Relaxed structures from a DFT study of these cases:
- a 2-atom Ta cluster on TiN(111), with a full layer of O in the places of the next N
- a single Ta adatom on TiN(111), with a full layer of O in the places of the next N
- a 3-atom Ta cluster on TiN(111), with a full layer of O in the places of the next N
- a 4-atom Ta cluster on TiN(111), with a full layer of O in the places of the next N
- a 5-atom Ta cluster on TiN(111), with a full layer of O in the places of the next N
- a 6-atom Ta cluster on TiN(111), with a full layer of O in the places of the next N

They can include metastable forms and reference structures, such as a clean host or a free molecule. Learned potentials proposed many of the starting structures, and made any amorphous part.

A slab (N36O24Ta4Ti48, net moment 0.9 μB), relaxed in r2SCAN+rVV10 with the first 48 atoms held:
112
Lattice="10.3475 0 0 -5.1737 8.9612 0 0 0 27.7" pbc="T T F"
O 1.725 0 2
O 6.898 0 2
O -0.862 1.494 2
O 4.311 1.494 2
O 1.725 2.987 2
O 6.898 2.987 2
O -0.862 4.481 2
O 4.311 4.481 2
O -3.449 5.974 2
O 1.725 5.974 2
O -0.862 7.468 2
O 4.311 7.468 2
Ti 3.449 0 2.95
Ti 8.623 0 2.95
Ti 0.862 1.494 2.95
Ti 6.036 1.494 2.95
Ti -1.725 2.987 2.95
Ti 3.449 2.987 2.95
Ti 0.862 4.481 2.95
Ti 6.036 4.481 2.95
Ti -1.725 5.974 2.95
Ti 3.449 5.974 2.95
Ti -4.312 7.468 2.95
Ti 0.862 7.468 2.95
N 0 0 4.17
N 5.174 0 4.17
N 2.587 1.494 4.17
N 7.761 1.494 4.17
N 0 2.987 4.17
N 5.174 2.987 4.17
N -2.587 4.481 4.17
N 2.587 4.481 4.17
N 0 5.974 4.17
N 5.174 5.974 4.17
N -2.587 7.468 4.17
N 2.587 7.468 4.17
Ti 1.725 0 5.389
Ti 6.898 0 5.389
Ti -0.862 1.494 5.389
Ti 4.311 1.494 5.389
Ti 1.725 2.987 5.389
Ti 6.898 2.987 5.389
Ti -0.862 4.481 5.389
Ti 4.311 4.481 5.389
Ti -3.449 5.974 5.389
Ti 1.725 5.974 5.389
Ti -0.862 7.468 5.389
Ti 4.311 7.468 5.389
N 8.625 0.017 6.6
N 0.868 1.502 6.615
N 6.034 1.486 6.619
N 3.448 2.986 6.615
N 8.616 2.984 6.622
N 0.861 4.479 6.615
N 6.031 4.473 6.61
N -1.73 5.968 6.619
N 3.447 5.97 6.596
N -4.299 7.478 6.6
N 0.858 7.46 6.61
N -1.724 8.954 6.622
Ti 2.6 1.492 7.82
Ti -0.008 2.998 7.82
Ti 5.168 2.978 7.824
Ti 2.582 4.472 7.845
Ti 7.733 4.465 7.844
Ti -0.005 5.964 7.824
Ti 5.178 5.984 7.785
Ti 2.594 7.476 7.785
Ti 0 8.929 7.844
Ti 0.002 0.004 7.859
Ti 7.751 1.488 7.853
Ti -2.587 7.457 7.853
N 4.317 4.462 9.048
N 1.706 5.97 9.048
N 4.361 7.554 8.985
N 6.891 0.007 9.056
N 4.289 1.492 9.099
N 9.453 1.491 9.054
N 1.716 2.972 9.056
N 6.897 2.959 9.068
N -0.852 4.461 9.099
N -3.44 5.972 9.056
N -0.886 7.453 9.068
N -3.436 8.932 9.054
Ti 3.539 6.131 10.01
Ti 0.813 1.408 10.189
Ti 6.081 4.476 10.208
Ti 0.836 7.504 10.208
Ti 6.01 1.498 10.333
Ti 8.614 2.948 10.316
Ti 3.375 2.97 10.344
Ti 0.885 4.408 10.344
Ti -1.707 5.954 10.333
Ti 6.037 7.434 10.313
Ti -1.754 8.934 10.316
Ti 3.42 8.945 10.313
O 2.794 4.84 11.179
O 5.153 8.926 11.243
O 7.743 1.458 11.263
O 7.744 4.455 11.25
O -2.61 7.435 11.263
O -0.014 8.934 11.25
O 5.118 5.898 11.398
O 2.549 7.382 11.398
O 2.523 1.381 11.457
O -0.066 2.875 11.457
O 5.237 2.894 11.48
O -0.112 5.983 11.48
Ta 4.187 4.303 12.505
Ta 1.633 5.777 12.505
Ta 1.63 2.824 12.575
Ta 2.566 4.444 14.518

A slab (N36O24Ta4Ti48, net moment 0.5 μB), relaxed in r2SCAN+rVV10 with the first 48 atoms held:
112
Lattice="10.3475 0 0 -5.1737 8.9612 0 0 0 27.7" pbc="T T F"
O 1.725 0 2
O 6.898 0 2
O -0.862 1.494 2
O 4.311 1.494 2
O 1.725 2.987 2
O 6.898 2.987 2
O -0.862 4.481 2
O 4.311 4.481 2
O -3.449 5.974 2
O 1.725 5.974 2
O -0.862 7.468 2
O 4.311 7.468 2
Ti 3.449 0 2.95
Ti 8.623 0 2.95
Ti 0.862 1.494 2.95
Ti 6.036 1.494 2.95
Ti -1.725 2.987 2.95
Ti 3.449 2.987 2.95
Ti 0.862 4.481 2.95
Ti 6.036 4.481 2.95
Ti -1.725 5.974 2.95
Ti 3.449 5.974 2.95
Ti -4.312 7.468 2.95
Ti 0.862 7.468 2.95
N 0 0 4.17
N 5.174 0 4.17
N 2.587 1.494 4.17
N 7.761 1.494 4.17
N 0 2.987 4.17
N 5.174 2.987 4.17
N -2.587 4.481 4.17
N 2.587 4.481 4.17
N 0 5.974 4.17
N 5.174 5.974 4.17
N -2.587 7.468 4.17
N 2.587 7.468 4.17
Ti 1.725 0 5.389
Ti 6.898 0 5.389
Ti -0.862 1.494 5.389
Ti 4.311 1.494 5.389
Ti 1.725 2.987 5.389
Ti 6.898 2.987 5.389
Ti -0.862 4.481 5.389
Ti 4.311 4.481 5.389
Ti -3.449 5.974 5.389
Ti 1.725 5.974 5.389
Ti -0.862 7.468 5.389
Ti 4.311 7.468 5.389
N 3.449 0.01 6.605
N 0.863 1.489 6.618
N 6.036 1.494 6.618
N 3.443 2.983 6.62
N 8.621 2.986 6.615
N 0.866 4.474 6.615
N 6.036 4.479 6.615
N -1.728 5.969 6.6
N 3.444 5.973 6.618
N 0.871 7.473 6.605
N 6.029 7.467 6.615
N 3.448 8.954 6.62
Ti 2.582 1.488 7.848
Ti 7.766 1.492 7.813
Ti -0.006 2.982 7.824
Ti 5.17 2.991 7.813
Ti 7.757 4.474 7.849
Ti -0.006 5.974 7.795
Ti 5.172 5.966 7.824
Ti -2.585 7.463 7.795
Ti 2.584 7.46 7.847
Ti 2.584 4.472 7.862
Ti -0.01 8.945 7.868
Ti 5.167 8.954 7.862
N -0.835 7.515 9.012
N 1.728 0.01 9.055
N 4.289 1.491 9.06
N 9.483 1.479 9.076
N 1.73 2.961 9.064
N 6.896 2.983 9.065
N -0.855 4.467 9.052
N 4.3 4.472 9.076
N 1.731 5.982 9.055
N 6.883 5.974 9.052
N 4.286 7.459 9.064
N 1.734 8.941 9.06
Ti -1.657 6.092 10.049
Ti 5.995 1.422 10.222
Ti 0.922 4.476 10.207
Ti 6.003 7.517 10.207
Ti 8.591 0.003 10.323
Ti 0.856 1.509 10.333
Ti 8.651 2.925 10.258
Ti 3.468 2.961 10.323
Ti 5.968 4.474 10.258
Ti 3.466 5.977 10.333
Ti 0.866 7.442 10.311
Ti -1.749 8.952 10.312
O 2.582 4.471 11.249
O -0.016 8.934 11.245
O 5.168 8.952 11.249
O 2.591 1.464 11.265
O -2.464 4.694 11.277
O 2.559 7.456 11.265
O 7.714 1.419 11.432
O 5.132 2.91 11.432
O -0.06 5.921 11.406
O -2.603 7.389 11.406
O 0.113 2.924 11.5
O 5.063 6.041 11.5
Ta 6.963 3.098 12.428
Ta -0.885 4.367 12.527
Ta 6.811 5.898 12.527
Ta -2.579 4.495 14.518

A slab (N36O24Ta4Ti48, net moment 0.6 μB), relaxed in RPBE with the first 48 atoms held:
112
Lattice="10.3475 0 0 -5.1737 8.9612 0 0 0 27.7" pbc="T T F"
O 1.725 0 2
O 6.898 0 2
O -0.862 1.494 2
O 4.311 1.494 2
O 1.725 2.987 2
O 6.898 2.987 2
O -0.862 4.481 2
O 4.311 4.481 2
O -3.449 5.974 2
O 1.725 5.974 2
O -0.862 7.468 2
O 4.311 7.468 2
Ti 3.449 0 2.95
Ti 8.623 0 2.95
Ti 0.862 1.494 2.95
Ti 6.036 1.494 2.95
Ti -1.725 2.987 2.95
Ti 3.449 2.987 2.95
Ti 0.862 4.481 2.95
Ti 6.036 4.481 2.95
Ti -1.725 5.974 2.95
Ti 3.449 5.974 2.95
Ti -4.312 7.468 2.95
Ti 0.862 7.468 2.95
N 0 0 4.17
N 5.174 0 4.17
N 2.587 1.494 4.17
N 7.761 1.494 4.17
N 0 2.987 4.17
N 5.174 2.987 4.17
N -2.587 4.481 4.17
N 2.587 4.481 4.17
N 0 5.974 4.17
N 5.174 5.974 4.17
N -2.587 7.468 4.17
N 2.587 7.468 4.17
Ti 1.725 0 5.389
Ti 6.898 0 5.389
Ti -0.862 1.494 5.389
Ti 4.311 1.494 5.389
Ti 1.725 2.987 5.389
Ti 6.898 2.987 5.389
Ti -0.862 4.481 5.389
Ti 4.311 4.481 5.389
Ti -3.449 5.974 5.389
Ti 1.725 5.974 5.389
Ti -0.862 7.468 5.389
Ti 4.311 7.468 5.389
N 3.454 0 6.644
N 0.858 1.489 6.648
N 6.042 1.492 6.645
N 3.443 2.986 6.641
N 0.856 4.48 6.647
N 6.036 4.484 6.64
N -1.723 5.97 6.64
N 3.443 5.979 6.645
N 0.868 7.468 6.648
N 6.032 7.469 6.649
N 8.621 2.984 6.65
N 3.45 8.958 6.656
Ti 5.184 0.003 7.883
Ti 2.568 1.483 7.896
Ti 7.758 1.483 7.908
Ti 0 2.978 7.892
Ti 5.17 2.985 7.861
Ti 2.581 4.475 7.866
Ti 7.754 4.48 7.877
Ti -0.007 5.988 7.91
Ti 5.156 5.966 7.912
Ti -2.589 7.465 7.866
Ti 2.592 7.476 7.925
Ti -5.17 8.958 7.893
N 4.332 1.494 9.107
N 1.718 2.981 9.129
N 6.906 2.985 9.147
N -0.87 4.461 9.11
N 4.328 4.513 9.11
N 1.726 5.993 9.14
N 6.892 5.968 9.123
N -0.853 7.457 9.115
N 1.712 0 9.15
N -0.86 1.489 9.167
N 4.29 7.465 9.156
N 1.715 8.959 9.171
Ti 3.538 3.044 10.205
Ti -1.683 8.901 10.235
Ti 0.844 4.524 10.299
Ti -1.699 5.918 10.312
Ti 5.989 7.428 10.312
Ti 0.85 1.526 10.385
Ti 6.053 1.499 10.409
Ti -1.716 2.984 10.401
Ti 6.045 4.474 10.413
Ti 3.431 5.98 10.41
Ti 0.857 7.46 10.417
Ti 3.398 8.953 10.385
O 7.748 1.497 11.407
O 2.798 1.558 11.421
O 5.165 3 11.388
O 7.745 4.493 11.385
O -0.02 5.97 11.389
O 5.173 5.955 11.389
O -2.582 7.37 11.432
O 2.569 7.46 11.417
O 5.028 0.111 11.61
O -0.099 3.059 11.633
O 2.552 4.402 11.594
O -5.167 8.951 11.63
Ta 1.629 2.858 12.599
Ta 3.523 0.832 13.186
Ta 0.755 0.429 13.448
Ta -2.697 7.545 13.389

A slab (N36O24Ta4Ti48), relaxed in PBEsol with the first 48 atoms held:
112
Lattice="10.3475 0 0 -5.1737 8.9612 0 0 0 27.7" pbc="T T F"
O 1.725 0 2
O 6.898 0 2
O -0.862 1.494 2
O 4.311 1.494 2
O 1.725 2.987 2
O 6.898 2.987 2
O -0.862 4.481 2
O 4.311 4.481 2
O -3.449 5.974 2
O 1.725 5.974 2
O -0.862 7.468 2
O 4.311 7.468 2
Ti 3.449 0 2.95
Ti 8.623 0 2.95
Ti 0.862 1.494 2.95
Ti 6.036 1.494 2.95
Ti -1.725 2.987 2.95
Ti 3.449 2.987 2.95
Ti 0.862 4.481 2.95
Ti 6.036 4.481 2.95
Ti -1.725 5.974 2.95
Ti 3.449 5.974 2.95
Ti -4.312 7.468 2.95
Ti 0.862 7.468 2.95
N 0 0 4.17
N 5.174 0 4.17
N 2.587 1.494 4.17
N 7.761 1.494 4.17
N 0 2.987 4.17
N 5.174 2.987 4.17
N -2.587 4.481 4.17
N 2.587 4.481 4.17
N 0 5.974 4.17
N 5.174 5.974 4.17
N -2.587 7.468 4.17
N 2.587 7.468 4.17
Ti 1.725 0 5.389
Ti 6.898 0 5.389
Ti -0.862 1.494 5.389
Ti 4.311 1.494 5.389
Ti 1.725 2.987 5.389
Ti 6.898 2.987 5.389
Ti -0.862 4.481 5.389
Ti 4.311 4.481 5.389
Ti -3.449 5.974 5.389
Ti 1.725 5.974 5.389
Ti -0.862 7.468 5.389
Ti 4.311 7.468 5.389
N 3.454 0 6.6
N 0.858 1.488 6.604
N 6.04 1.492 6.6
N 3.443 2.986 6.594
N 8.621 2.982 6.603
N 0.857 4.479 6.601
N 6.037 4.487 6.594
N -1.723 5.969 6.595
N 3.443 5.982 6.599
N 0.868 7.467 6.603
N 6.032 7.469 6.605
N 3.45 8.959 6.609
Ti 5.188 0 7.808
Ti 2.573 1.483 7.817
Ti 7.756 1.483 7.829
Ti -0.004 2.98 7.814
Ti 5.173 2.988 7.783
Ti 2.584 4.479 7.795
Ti 7.755 4.476 7.798
Ti -0.003 5.984 7.83
Ti 5.156 5.968 7.833
Ti -2.59 7.462 7.794
Ti 2.59 7.477 7.846
Ti -5.171 8.959 7.819
N 4.333 1.493 9
N 1.719 2.982 9.016
N 6.906 2.983 9.038
N -0.869 4.456 9.001
N 4.333 4.519 9.001
N 1.726 5.996 9.033
N 6.889 5.967 9.016
N -0.852 7.455 9.008
N -3.461 8.957 9.044
N 9.484 1.489 9.056
N 4.289 7.463 9.05
N 1.712 8.96 9.062
Ti 3.545 3.052 10.075
Ti -1.69 8.897 10.114
Ti 0.853 1.52 10.235
Ti 0.838 4.528 10.165
Ti -1.693 5.901 10.17
Ti 5.979 7.426 10.2
Ti 3.395 8.953 10.249
Ti 6.051 1.507 10.266
Ti -1.718 2.981 10.268
Ti 6.043 4.476 10.266
Ti 3.431 5.974 10.274
Ti 0.86 7.457 10.272
O 7.748 1.5 11.237
O 2.801 1.563 11.218
O 5.159 2.996 11.226
O 7.749 4.489 11.214
O -0.022 5.97 11.222
O 5.172 5.955 11.228
O -2.575 7.353 11.221
O 2.568 7.461 11.246
O -0.089 3.054 11.445
O 2.555 4.413 11.408
O 5.155 8.958 11.44
O 5.028 0.126 11.45
Ta 1.645 2.844 12.362
Ta 3.562 0.835 12.925
Ta -2.684 7.585 13.134
Ta 0.793 0.437 13.2

A slab (N36O24Ta4Ti48, net moment 0.6 μB), relaxed in RPBE with the first 48 atoms held:
112
Lattice="10.3475 0 0 -5.1737 8.9612 0 0 0 27.7" pbc="T T F"
O 1.725 0 2
O 6.898 0 2
O -0.862 1.494 2
O 4.311 1.494 2
O 1.725 2.987 2
O 6.898 2.987 2
O -0.862 4.481 2
O 4.311 4.481 2
O -3.449 5.974 2
O 1.725 5.974 2
O -0.862 7.468 2
O 4.311 7.468 2
Ti 3.449 0 2.95
Ti 8.623 0 2.95
Ti 0.862 1.494 2.95
Ti 6.036 1.494 2.95
Ti -1.725 2.987 2.95
Ti 3.449 2.987 2.95
Ti 0.862 4.481 2.95
Ti 6.036 4.481 2.95
Ti -1.725 5.974 2.95
Ti 3.449 5.974 2.95
Ti -4.312 7.468 2.95
Ti 0.862 7.468 2.95
N 0 0 4.17
N 5.174 0 4.17
N 2.587 1.494 4.17
N 7.761 1.494 4.17
N 0 2.987 4.17
N 5.174 2.987 4.17
N -2.587 4.481 4.17
N 2.587 4.481 4.17
N 0 5.974 4.17
N 5.174 5.974 4.17
N -2.587 7.468 4.17
N 2.587 7.468 4.17
Ti 1.725 0 5.389
Ti 6.898 0 5.389
Ti -0.862 1.494 5.389
Ti 4.311 1.494 5.389
Ti 1.725 2.987 5.389
Ti 6.898 2.987 5.389
Ti -0.862 4.481 5.389
Ti 4.311 4.481 5.389
Ti -3.449 5.974 5.389
Ti 1.725 5.974 5.389
Ti -0.862 7.468 5.389
Ti 4.311 7.468 5.389
N 8.625 0.014 6.632
N 0.868 1.504 6.648
N 3.448 2.985 6.649
N 0.861 4.479 6.649
N 6.034 4.473 6.644
N 3.447 5.97 6.63
N -4.301 7.476 6.632
N 0.857 7.463 6.644
N 6.035 1.487 6.651
N 8.619 2.982 6.655
N -1.729 5.97 6.651
N -1.727 8.955 6.655
Ti 5.177 5.981 7.837
Ti 2.59 7.474 7.837
Ti 0.001 0.001 7.909
Ti 2.597 1.496 7.88
Ti 7.752 1.486 7.908
Ti -0.003 2.997 7.88
Ti 5.172 2.98 7.879
Ti 2.583 4.475 7.906
Ti 7.741 4.466 7.9
Ti -0.005 5.969 7.879
Ti -2.589 7.456 7.908
Ti -0.003 8.937 7.9
N 6.89 0.006 9.131
N 9.458 1.489 9.132
N 1.718 2.977 9.137
N 6.898 2.961 9.144
N 4.314 4.465 9.125
N -3.44 5.97 9.131
N 1.71 5.968 9.125
N -0.885 7.454 9.144
N 4.357 7.546 9.058
N -3.44 8.935 9.132
N 4.29 1.494 9.172
N -0.851 4.462 9.172
Ti 3.535 6.124 10.109
Ti 0.819 1.419 10.291
Ti 6.076 4.482 10.298
Ti 0.843 7.503 10.298
Ti 6.005 1.496 10.428
Ti 3.39 2.956 10.425
Ti 8.611 2.952 10.411
Ti 0.865 4.414 10.425
Ti -1.707 5.949 10.428
Ti 6.043 7.44 10.407
Ti -1.749 8.933 10.411
Ti 3.422 8.954 10.407
O 2.796 4.844 11.327
O 7.745 1.454 11.389
O 7.74 4.453 11.376
O -2.613 7.434 11.389
O -0.013 8.93 11.376
O 5.152 8.924 11.368
O 5.13 5.9 11.541
O 2.545 7.393 11.541
O 2.532 1.37 11.606
O -0.079 2.878 11.606
O 5.242 2.874 11.639
O -0.132 5.977 11.639
Ta 1.622 2.81 12.739
Ta 4.202 4.294 12.657
Ta 1.618 5.786 12.657
Ta 2.552 4.421 14.707

A slab (N36O24Ta4Ti48), relaxed in PBEsol with the first 48 atoms held:
112
Lattice="10.3475 0 0 -5.1737 8.9612 0 0 0 27.7" pbc="T T F"
O 1.725 0 2
O 6.898 0 2
O -0.862 1.494 2
O 4.311 1.494 2
O 1.725 2.987 2
O 6.898 2.987 2
O -0.862 4.481 2
O 4.311 4.481 2
O -3.449 5.974 2
O 1.725 5.974 2
O -0.862 7.468 2
O 4.311 7.468 2
Ti 3.449 0 2.95
Ti 8.623 0 2.95
Ti 0.862 1.494 2.95
Ti 6.036 1.494 2.95
Ti -1.725 2.987 2.95
Ti 3.449 2.987 2.95
Ti 0.862 4.481 2.95
Ti 6.036 4.481 2.95
Ti -1.725 5.974 2.95
Ti 3.449 5.974 2.95
Ti -4.312 7.468 2.95
Ti 0.862 7.468 2.95
N 0 0 4.17
N 5.174 0 4.17
N 2.587 1.494 4.17
N 7.761 1.494 4.17
N 0 2.987 4.17
N 5.174 2.987 4.17
N -2.587 4.481 4.17
N 2.587 4.481 4.17
N 0 5.974 4.17
N 5.174 5.974 4.17
N -2.587 7.468 4.17
N 2.587 7.468 4.17
Ti 1.725 0 5.389
Ti 6.898 0 5.389
Ti -0.862 1.494 5.389
Ti 4.311 1.494 5.389
Ti 1.725 2.987 5.389
Ti 6.898 2.987 5.389
Ti -0.862 4.481 5.389
Ti 4.311 4.481 5.389
Ti -3.449 5.974 5.389
Ti 1.725 5.974 5.389
Ti -0.862 7.468 5.389
Ti 4.311 7.468 5.389
N 8.627 0.017 6.587
N 0.868 1.504 6.602
N 6.034 1.486 6.605
N 3.448 2.986 6.604
N 8.618 2.983 6.609
N 0.862 4.479 6.603
N 6.033 4.474 6.599
N -1.731 5.969 6.605
N 3.447 5.971 6.582
N -4.299 7.479 6.587
N 0.857 7.462 6.599
N -1.726 8.955 6.609
Ti 0.003 0.006 7.832
Ti 2.596 1.494 7.807
Ti 7.752 1.487 7.825
Ti -0.005 2.996 7.806
Ti 5.174 2.976 7.8
Ti 2.585 4.477 7.821
Ti 7.741 4.468 7.822
Ti -0.01 5.969 7.8
Ti 5.181 5.985 7.764
Ti -2.588 7.457 7.825
Ti 2.593 7.48 7.764
Ti -0.002 8.938 7.822
N 6.893 0.003 9.024
N 9.458 1.491 9.026
N 1.718 2.976 9.021
N 6.898 2.958 9.036
N 4.317 4.468 9.007
N -3.444 5.971 9.024
N 1.711 5.973 9.007
N -0.887 7.453 9.036
N 4.361 7.554 8.951
N -3.438 8.936 9.026
N 4.298 1.484 9.057
N -0.865 4.465 9.057
Ti 3.541 6.133 9.978
Ti 0.821 1.422 10.175
Ti 6.069 4.472 10.17
Ti 0.839 7.492 10.17
Ti 6.01 1.491 10.293
Ti 3.403 2.945 10.261
Ti 8.61 2.952 10.277
Ti 0.849 4.42 10.261
Ti -1.714 5.95 10.293
Ti 6.038 7.444 10.264
Ti -1.748 8.933 10.277
Ti 3.427 8.951 10.264
O 2.777 4.809 11.105
O 7.747 1.455 11.219
O 7.73 4.454 11.207
O -2.613 7.437 11.219
O -0.008 8.922 11.207
O 5.161 8.938 11.207
O 2.553 1.371 11.42
O -0.089 2.897 11.42
O 5.118 5.914 11.365
O 2.563 7.389 11.365
O 5.237 2.859 11.461
O -0.143 5.965 11.46
Ta 4.194 4.303 12.4
Ta 1.629 5.784 12.4
Ta 1.614 2.796 12.513
Ta 2.541 4.402 14.399

A slab (N36O24Ta5Ti48, net moment 1.1 μB), relaxed in r2SCAN+rVV10 with the first 48 atoms held:
113
Lattice="10.3475 0 0 -5.1737 8.9612 0 0 0 27.7" pbc="T T F"
O 1.725 0 2
O 6.898 0 2
O -0.862 1.494 2
O 4.311 1.494 2
O 1.725 2.987 2
O 6.898 2.987 2
O -0.862 4.481 2
O 4.311 4.481 2
O -3.449 5.974 2
O 1.725 5.974 2
O -0.862 7.468 2
O 4.311 7.468 2
Ti 3.449 0 2.95
Ti 8.623 0 2.95
Ti 0.862 1.494 2.95
Ti 6.036 1.494 2.95
Ti -1.725 2.987 2.95
Ti 3.449 2.987 2.95
Ti 0.862 4.481 2.95
Ti 6.036 4.481 2.95
Ti -1.725 5.974 2.95
Ti 3.449 5.974 2.95
Ti -4.312 7.468 2.95
Ti 0.862 7.468 2.95
N 0 0 4.17
N 5.174 0 4.17
N 2.587 1.494 4.17
N 7.761 1.494 4.17
N 0 2.987 4.17
N 5.174 2.987 4.17
N -2.587 4.481 4.17
N 2.587 4.481 4.17
N 0 5.974 4.17
N 5.174 5.974 4.17
N -2.587 7.468 4.17
N 2.587 7.468 4.17
Ti 1.725 0 5.389
Ti 6.898 0 5.389
Ti -0.862 1.494 5.389
Ti 4.311 1.494 5.389
Ti 1.725 2.987 5.389
Ti 6.898 2.987 5.389
Ti -0.862 4.481 5.389
Ti 4.311 4.481 5.389
Ti -3.449 5.974 5.389
Ti 1.725 5.974 5.389
Ti -0.862 7.468 5.389
Ti 4.311 7.468 5.389
N 0.859 1.484 6.607
N 6.041 1.488 6.618
N 3.445 2.985 6.607
N 8.618 2.984 6.616
N 0.868 4.49 6.615
N 6.039 4.481 6.609
N -1.714 5.982 6.616
N 3.452 5.986 6.623
N 0.865 7.474 6.619
N 6.027 7.469 6.605
N -1.717 8.956 6.613
N 3.445 8.955 6.627
Ti 7.77 1.482 7.845
Ti 0.012 2.983 7.787
Ti 5.176 2.988 7.801
Ti -2.579 4.494 7.828
Ti 2.61 4.493 7.815
Ti 5.193 5.977 7.833
Ti -2.62 7.465 7.813
Ti 5.162 8.95 7.835
Ti 2.581 1.496 7.852
Ti 0.022 6.003 7.874
Ti 2.562 7.466 7.863
Ti 0.005 8.945 7.869
N 1.694 0.016 9.015
N 4.331 1.517 9.026
N 1.731 2.934 9.026
N -0.87 4.472 9.028
N 6.891 5.97 9.035
N 9.474 1.486 9.072
N 6.889 3.014 9.057
N 4.323 4.47 9.051
N 1.727 5.987 9.088
N -0.817 7.474 9.097
N 4.319 7.472 9.063
N 1.697 8.951 9.121
Ti 3.405 0.051 10.132
Ti 0.897 4.362 10.129
Ti -1.779 6.019 10.206
Ti 3.442 5.957 10.205
Ti -4.219 7.489 10.213
Ti 8.532 0.02 10.324
Ti 0.827 1.438 10.313
Ti 6.022 1.562 10.273
Ti 3.465 2.929 10.254
Ti -1.714 3.042 10.328
Ti 6.032 4.507 10.29
Ti 1.001 7.494 10.519
O 0.006 5.783 11.141
O 7.746 1.653 11.208
O 2.578 1.478 11.258
O -0.014 2.985 11.257
O 5.154 3.034 11.258
O -2.548 4.52 11.268
O 5.089 0.148 11.424
O 2.566 4.394 11.378
O 5.24 5.996 11.429
O 5.132 8.885 11.446
O -2.594 7.569 11.498
O 2.418 8.397 12.143
Ta 4.117 7.315 12.412
Ta -1.155 8.132 12.741
Ta -0.062 5.79 13.088
Ta 2.568 5.285 13.152
Ta 1.551 7.597 13.716

A slab (N36O24Ta5Ti48, net moment 0.9 μB), relaxed in r2SCAN+rVV10 with the first 48 atoms held:
113
Lattice="10.3475 0 0 -5.1737 8.9612 0 0 0 27.7" pbc="T T F"
O 1.725 0 2
O 6.898 0 2
O -0.862 1.494 2
O 4.311 1.494 2
O 1.725 2.987 2
O 6.898 2.987 2
O -0.862 4.481 2
O 4.311 4.481 2
O -3.449 5.974 2
O 1.725 5.974 2
O -0.862 7.468 2
O 4.311 7.468 2
Ti 3.449 0 2.95
Ti 8.623 0 2.95
Ti 0.862 1.494 2.95
Ti 6.036 1.494 2.95
Ti -1.725 2.987 2.95
Ti 3.449 2.987 2.95
Ti 0.862 4.481 2.95
Ti 6.036 4.481 2.95
Ti -1.725 5.974 2.95
Ti 3.449 5.974 2.95
Ti -4.312 7.468 2.95
Ti 0.862 7.468 2.95
N 0 0 4.17
N 5.174 0 4.17
N 2.587 1.494 4.17
N 7.761 1.494 4.17
N 0 2.987 4.17
N 5.174 2.987 4.17
N -2.587 4.481 4.17
N 2.587 4.481 4.17
N 0 5.974 4.17
N 5.174 5.974 4.17
N -2.587 7.468 4.17
N 2.587 7.468 4.17
Ti 1.725 0 5.389
Ti 6.898 0 5.389
Ti -0.862 1.494 5.389
Ti 4.311 1.494 5.389
Ti 1.725 2.987 5.389
Ti 6.898 2.987 5.389
Ti -0.862 4.481 5.389
Ti 4.311 4.481 5.389
Ti -3.449 5.974 5.389
Ti 1.725 5.974 5.389
Ti -0.862 7.468 5.389
Ti 4.311 7.468 5.389
N 3.443 -0.001 6.617
N 0.852 1.503 6.607
N 6.037 1.496 6.615
N -1.719 2.986 6.612
N 3.44 2.996 6.619
N 0.862 4.481 6.616
N 6.036 4.478 6.618
N -1.722 5.97 6.613
N 3.453 5.969 6.611
N 0.861 7.465 6.618
N 6.033 7.461 6.606
N 3.454 8.959 6.613
Ti 0.029 0.001 7.841
Ti 5.17 -0.001 7.809
Ti 2.568 1.497 7.805
Ti 7.756 1.492 7.814
Ti 5.155 2.981 7.813
Ti -2.583 4.476 7.849
Ti -0.01 5.97 7.845
Ti 5.17 5.968 7.846
Ti -2.589 7.448 7.83
Ti 2.589 7.459 7.83
Ti -0.001 2.996 7.867
Ti 2.573 4.503 7.871
N 1.709 0.002 9.041
N 6.901 2.987 9.044
N 6.902 0.009 9.064
N -0.835 1.494 9.056
N 4.311 1.51 9.055
N 1.737 2.985 9.085
N -0.852 4.473 9.07
N 4.295 4.494 9.063
N 1.721 5.972 9.073
N 6.896 5.972 9.051
N -0.882 7.434 9.056
N 4.289 7.472 9.058
Ti -1.788 8.947 10.124
Ti 8.699 0.011 10.248
Ti -1.655 2.974 10.245
Ti 6.003 4.532 10.219
Ti 0.87 7.431 10.186
Ti 5.975 7.451 10.243
Ti 0.885 1.495 10.318
Ti 6.104 1.546 10.287
Ti 3.428 3.028 10.283
Ti 0.877 4.469 10.302
Ti -1.763 5.866 10.27
Ti 3.434 5.983 10.309
O 5.095 0.046 11.21
O 0.035 2.99 11.278
O 2.578 4.508 11.285
O 5.168 5.978 11.274
O -2.662 7.402 11.321
O -5.124 8.946 11.268
O 2.721 1.456 11.419
O 2.582 7.559 11.372
O 8.053 1.483 11.541
O 5.041 3.062 11.512
O 7.718 4.372 11.457
O -0.024 6.046 11.496
Ta 6.72 2.732 12.413
Ta 6.644 0 12.61
Ta 4.101 0.681 12.915
Ta -0.098 6.88 13.324
Ta -2.443 7.563 13.274
